Relaxed structures from a DFT study of gaseous AlMe2(CH2Ph); name: (benzyl)dimethylaluminium

They can include metastable forms and fragments. An ion may have rearranged or come apart. Learned potentials proposed many of the starting structures.

The neutral form of AlMe2(CH2Ph) (1 Al, 9 C and 13 H atoms, singlet), relaxed in ωB97X-D3(BJ):
23
pbc="F F F"
Al -0.641 -0.661 -1.496
C -0.77 -2.576 -1.134
H -1.217 -3.106 -1.994
H 0.226 -3.025 -0.976
H -1.385 -2.807 -0.249
C 0.582 0.032 -2.851
H 0.64 1.133 -2.857
H 0.269 -0.288 -3.861
H 1.605 -0.357 -2.706
C 0.413 1.714 0.535
C 1.452 1.795 1.463
C 1.502 0.915 2.546
C 0.501 -0.049 2.687
C -0.537 -0.13 1.759
C -0.613 0.759 0.669
C -1.674 0.602 -0.391
H 0.384 2.411 -0.309
H 2.229 2.555 1.339
H 2.316 0.978 3.273
H 0.527 -0.746 3.531
H -1.317 -0.889 1.882
H -1.892 1.559 -0.886
H -2.6 0.182 0.026

The cation of AlMe2(CH2Ph) (1 Al, 9 C and 13 H atoms, charge +1, doublet), relaxed in ωB97X-D3(BJ):
23
pbc="F F F"
Al -0.211 -0.497 -1.583
C -0.99 -2.24 -1.361
H -0.884 -2.834 -2.283
H -0.464 -2.79 -0.561
H -2.059 -2.211 -1.097
C 1.293 0.291 -2.486
H 1.173 1.368 -2.677
H 1.468 -0.208 -3.453
H 2.208 0.157 -1.884
C 0.593 1.522 0.709
C 1.392 1.255 1.804
C 1.009 0.267 2.732
C -0.186 -0.458 2.559
C -0.998 -0.204 1.471
C -0.639 0.808 0.516
C -1.448 1.047 -0.631
H 0.88 2.291 -0.014
H 2.319 1.813 1.954
H 1.647 0.061 3.596
H -0.473 -1.217 3.291
H -1.93 -0.759 1.332
H -1.249 1.926 -1.255
H -2.453 0.611 -0.679

The anion of AlMe2(CH2Ph) (1 Al, 9 C and 13 H atoms, charge -1, doublet), relaxed in ωB97X-D3(BJ):
23
pbc="F F F"
Al 0.924 -2.019 0.533
C 0.442 -2.397 -1.379
H -0.499 -2.97 -1.477
H 0.31 -1.447 -1.932
H 1.231 -2.974 -1.894
C 2.579 -0.889 0.672
H 2.441 0.055 0.109
H 3.462 -1.402 0.249
H 2.825 -0.62 1.716
C -1.698 0.327 -0.424
C -1.847 1.508 -1.151
C -1.148 2.664 -0.787
C -0.292 2.606 0.318
C -0.145 1.424 1.044
C -0.845 0.247 0.699
C -0.634 -1.026 1.428
H -2.242 -0.571 -0.732
H -2.518 1.526 -2.017
H -1.263 3.591 -1.358
H 0.274 3.495 0.618
H 0.54 1.395 1.897
H -1.526 -1.671 1.385
H -0.37 -0.852 2.483

The neutral form of AlMe(CH2Ph) (1 Al, 8 C and 10 H atoms, doublet), relaxed in ωB97X-D3(BJ):
19
pbc="F F F"
Al -1.233 -0.711 -2.168
C -0.685 -2.469 -1.474
H -0.686 -2.433 -0.37
H -1.333 -3.301 -1.789
H 0.35 -2.694 -1.788
C 1.174 0.071 0.304
C 1.232 0.043 1.697
C 0.301 0.755 2.458
C -0.686 1.497 1.807
C -0.743 1.523 0.412
C 0.189 0.815 -0.368
C 0.063 0.775 -1.867
H 1.907 -0.495 -0.281
H 2.012 -0.541 2.194
H 0.347 0.733 3.55
H -1.421 2.061 2.389
H -1.521 2.111 -0.088
H 1.025 0.527 -2.344
H -0.291 1.734 -2.272

The cation of AlMe(CH2Ph) (1 Al, 8 C and 10 H atoms, charge +1, singlet), relaxed in ωB97X-D3(BJ):
19
pbc="F F F"
Al -0.084 -0.874 -1.434
C -0.596 -2.708 -1.292
H -1.234 -2.857 -0.406
H -1.148 -3.036 -2.186
H 0.295 -3.347 -1.178
C 1.085 0.126 0.191
C 1.101 -0.054 1.588
C 0.208 0.664 2.371
C -0.688 1.56 1.765
C -0.711 1.743 0.383
C 0.201 1.053 -0.432
C 0.117 0.963 -1.946
H 1.9 -0.326 -0.412
H 1.819 -0.74 2.043
H 0.202 0.535 3.456
H -1.39 2.121 2.389
H -1.425 2.434 -0.072
H 1.065 1.22 -2.441
H -0.714 1.525 -2.387

The anion of AlMe(CH2Ph) (1 Al, 8 C and 10 H atoms, charge -1, singlet), relaxed in ωB97X-D3(BJ):
19
pbc="F F F"
Al -1.215 2.319 -1.022
C -2.645 0.935 -0.571
H -2.346 0.326 0.305
H -2.803 0.228 -1.413
H -3.619 1.4 -0.336
C 0.083 -1.12 -0.273
C 0.397 -1.864 0.862
C 1.307 -1.377 1.81
C 1.887 -0.124 1.592
C 1.574 0.621 0.453
C 0.665 0.145 -0.522
C 0.282 0.979 -1.675
H -0.64 -1.514 -0.995
H -0.077 -2.841 1.012
H 1.552 -1.961 2.703
H 2.596 0.285 2.322
H 2.037 1.601 0.302
H 1.124 1.575 -2.057
H -0.16 0.386 -2.495
